Relaxed structures from a DFT study of N on Si's site next to Sb on Si's site in Si (Fd-3m)

They can include metastable forms, forms that only their symmetry keeps from distorting, and reference structures, such as a clean host or a free molecule. Many lattices were held, and may come from another functional. Learned potentials proposed many of the starting structures, and made any amorphous part.

A supercell with the defect (1 N, 1 Sb and 214 Si atoms), relaxed in r2SCAN:
216
Lattice="16.3327 0 0 0 0 16.3327 0 -16.3327 0" pbc="T T T"
Si 0.673 -15.651 0.682
Si 6.096 -15.659 0.665
Si 11.557 -15.646 0.702
Si 3.394 -12.944 0.671
Si 8.839 -12.931 0.688
Si 14.284 -12.919 0.702
Si 0.677 -10.216 0.673
Si 6.122 -10.212 0.678
Si 11.57 -10.201 0.688
Si 3.405 -7.496 0.666
Si 8.85 -7.484 0.677
Si 14.297 -7.457 0.665
Si 0.678 -4.76 0.673
Si 6.134 -4.766 0.667
Si 11.581 -4.755 0.671
Si 3.398 -2.04 0.674
Si 8.855 -2.038 0.673
Si 14.289 -2.035 0.682
Si 4.755 -14.296 2.042
Si 15.649 -14.291 2.049
Si 2.034 -11.579 2.035
Si 7.482 -11.569 2.046
Si 4.763 -8.851 2.037
Si 15.647 -8.859 2.028
Si 10.208 -8.843 2.045
Si 2.042 -6.136 2.022
Si 7.49 -6.124 2.037
Si 12.934 -6.116 2.041
Si 4.775 -3.403 2.022
Si 10.217 -3.395 2.035
Si 15.651 -3.4 2.039
Si 2.039 -0.68 2.039
Si 7.499 -0.675 2.028
Si 12.931 -0.677 2.049
Si 10.202 -14.287 2.063
Si 12.926 -11.563 2.063
Si 3.397 -15.657 3.408
Si 8.863 -15.659 3.431
Si 14.295 -15.657 3.418
Si 0.677 -12.932 3.41
Si 6.124 -12.939 3.403
Si 11.575 -12.937 3.428
Si 3.405 -10.224 3.393
Si 8.85 -10.212 3.405
Si 14.296 -10.224 3.431
Si 0.686 -7.513 3.377
Si 6.131 -7.493 3.396
Si 11.577 -7.486 3.403
Si 3.417 -4.779 3.375
Si 8.86 -4.766 3.394
Si 14.295 -4.76 3.407
Si 0.681 -2.044 3.401
Si 6.15 -2.047 3.378
Si 11.57 -2.039 3.409
Si 15.658 -6.158 4.73
Si 2.059 -3.419 4.73
Si 4.795 -0.687 4.732
Si 2.034 -14.291 4.77
Si 7.486 -14.296 4.772
Si 12.942 -14.303 4.796
Si 4.765 -11.578 4.762
Si 10.209 -11.571 4.773
Si 15.647 -11.612 4.811
Si 2.042 -8.867 4.752
Si 7.49 -8.851 4.764
Si 12.934 -8.847 4.772
Si 4.773 -6.134 4.755
Si 10.216 -6.126 4.762
Si 7.505 -3.403 4.752
Si 12.93 -3.395 4.77
Si 10.252 -0.676 4.811
Si 15.659 -0.688 4.777
Si 0.684 -15.659 6.143
Si 6.12 -15.657 6.13
Si 3.399 -12.933 6.128
Si 8.856 -12.944 6.133
Si 0.678 -10.216 6.129
Si 6.134 -10.224 6.123
Si 11.581 -10.218 6.134
Si 3.418 -7.516 6.11
Si 8.861 -7.496 6.123
Si 14.295 -7.482 6.13
Si 0.72 -4.826 6.064
Si 6.152 -4.779 6.11
Si 11.571 -4.762 6.127
Si 3.46 -2.079 6.067
Si 8.854 -2.04 6.129
Si 14.297 -2.049 6.141
Si 11.651 -15.669 6.212
Si 14.306 -13.011 6.212
Si 15.643 -3.521 7.369
Si 2.153 -0.672 7.375
Si 4.757 -14.291 7.494
Si 10.224 -14.299 7.501
Si 2.038 -11.573 7.489
Si 7.492 -11.579 7.493
Si 12.938 -11.585 7.501
Si 4.775 -8.867 7.485
Si 10.217 -8.853 7.493
Si 15.651 -8.849 7.488
Si 2.06 -6.16 7.468
Si 7.505 -6.136 7.486
Si 12.929 -6.12 7.493
Si 4.797 -3.419 7.468
Si 10.212 -3.4 7.489
Si 7.488 -0.68 7.488
Si 15.656 -14.41 7.633
Si 13.051 -0.688 7.634
Si 3.385 -15.659 8.843
Si 3.398 -10.216 8.849
Si 0.682 -7.488 8.846
Si 6.15 -7.513 8.842
Si 3.464 -4.826 8.807
Si 8.854 -4.76 8.849
Si 14.296 -4.749 8.842
Si 6.126 -2.044 8.846
Si 8.845 -15.651 8.854
Si 0.674 -12.93 8.853
Si 6.118 -12.932 8.85
Si 11.566 -12.928 8.861
Si 8.854 -10.216 8.85
Si 14.289 -10.208 8.854
Si 11.57 -7.481 8.85
Sb 0.603 -1.977 8.924
Si 11.567 -2.035 8.853
Si 14.392 -15.753 9.225
Si 1.895 -14.409 10.203
Si 7.478 -14.291 10.211
Si 4.717 -11.612 10.213
Si 10.207 -11.568 10.221
Si 15.64 -11.571 10.22
Si 7.5 -8.859 10.213
Si 2.039 -8.849 10.209
Si 12.93 -8.839 10.211
Si 4.797 -6.158 10.202
Si 10.253 -6.076 10.212
Si 15.659 -6.112 10.201
Si 2.158 -3.522 10.217
Si 7.488 -3.4 10.209
Si 13.051 -3.254 10.198
Si 4.75 -0.688 10.201
Si 10.209 -0.668 10.22
Si 12.905 -14.267 10.26
N 15.175 -0.198 10.685
Si 0.303 -15.753 11.468
Si 14.397 -1.667 11.463
Si 6.109 -15.657 11.565
Si 11.53 -15.62 11.604
Si 3.316 -13.011 11.554
Si 8.826 -12.919 11.576
Si 14.256 -12.892 11.604
Si 0.673 -10.208 11.571
Si 6.096 -10.224 11.564
Si 11.556 -10.188 11.577
Si 3.398 -7.482 11.565
Si 8.863 -7.457 11.563
Si 14.295 -7.472 11.565
Si 6.12 -4.759 11.565
Si 0.686 -4.749 11.564
Si 11.65 -4.676 11.552
Si 3.386 -2.049 11.563
Si 8.846 -2.035 11.571
Si 15.662 -3.253 12.809
Si 1.893 -0.688 12.809
Si 4.731 -14.303 12.918
Si 2.026 -11.585 12.922
Si 7.464 -11.563 12.934
Si 4.755 -8.847 12.926
Si 10.202 -8.824 12.934
Si 15.649 -8.839 12.93
Si 2.034 -6.12 12.931
Si 7.486 -6.116 12.926
Si 12.943 -6.092 12.917
Si 4.758 -3.395 12.931
Si 10.224 -3.387 12.922
Si 7.478 -0.677 12.929
Si 10.173 -14.267 12.954
Si 15.6 -14.267 12.955
Si 12.906 -11.533 12.954
Si 12.907 -0.632 12.953
Si 3.315 -15.669 14.209
Si 14.308 -4.676 14.21
Si 8.826 -15.646 14.303
Si 14.256 -15.62 14.33
Si 0.666 -12.929 14.294
Si 6.099 -12.937 14.285
Si 11.552 -12.915 14.308
Si 3.394 -10.218 14.279
Si 8.839 -10.201 14.29
Si 14.283 -10.188 14.304
Si 0.677 -7.481 14.29
Si 6.125 -7.486 14.283
Si 11.576 -7.46 14.284
Si 3.4 -4.762 14.289
Si 8.856 -4.755 14.279
Si 0.675 -2.035 14.293
Si 6.118 -2.039 14.29
Si 11.567 -2.028 14.292
Si 2.026 -14.3 15.636
Si 2.035 -8.853 15.643
Si 4.765 -6.126 15.644
Si 15.648 -6.076 15.607
Si 2.039 -3.4 15.648
Si 7.492 -3.395 15.643
Si 12.938 -3.387 15.636
Si 4.716 -0.676 15.608
Si 7.464 -14.287 15.658
Si 12.906 -14.267 15.687
Si 4.754 -11.571 15.651
Si 10.196 -11.557 15.664
Si 15.639 -11.568 15.653
Si 7.482 -8.843 15.652
Si 12.926 -8.824 15.658
Si 10.21 -6.114 15.65
Si 10.208 -0.667 15.652
Si 15.64 -0.668 15.651
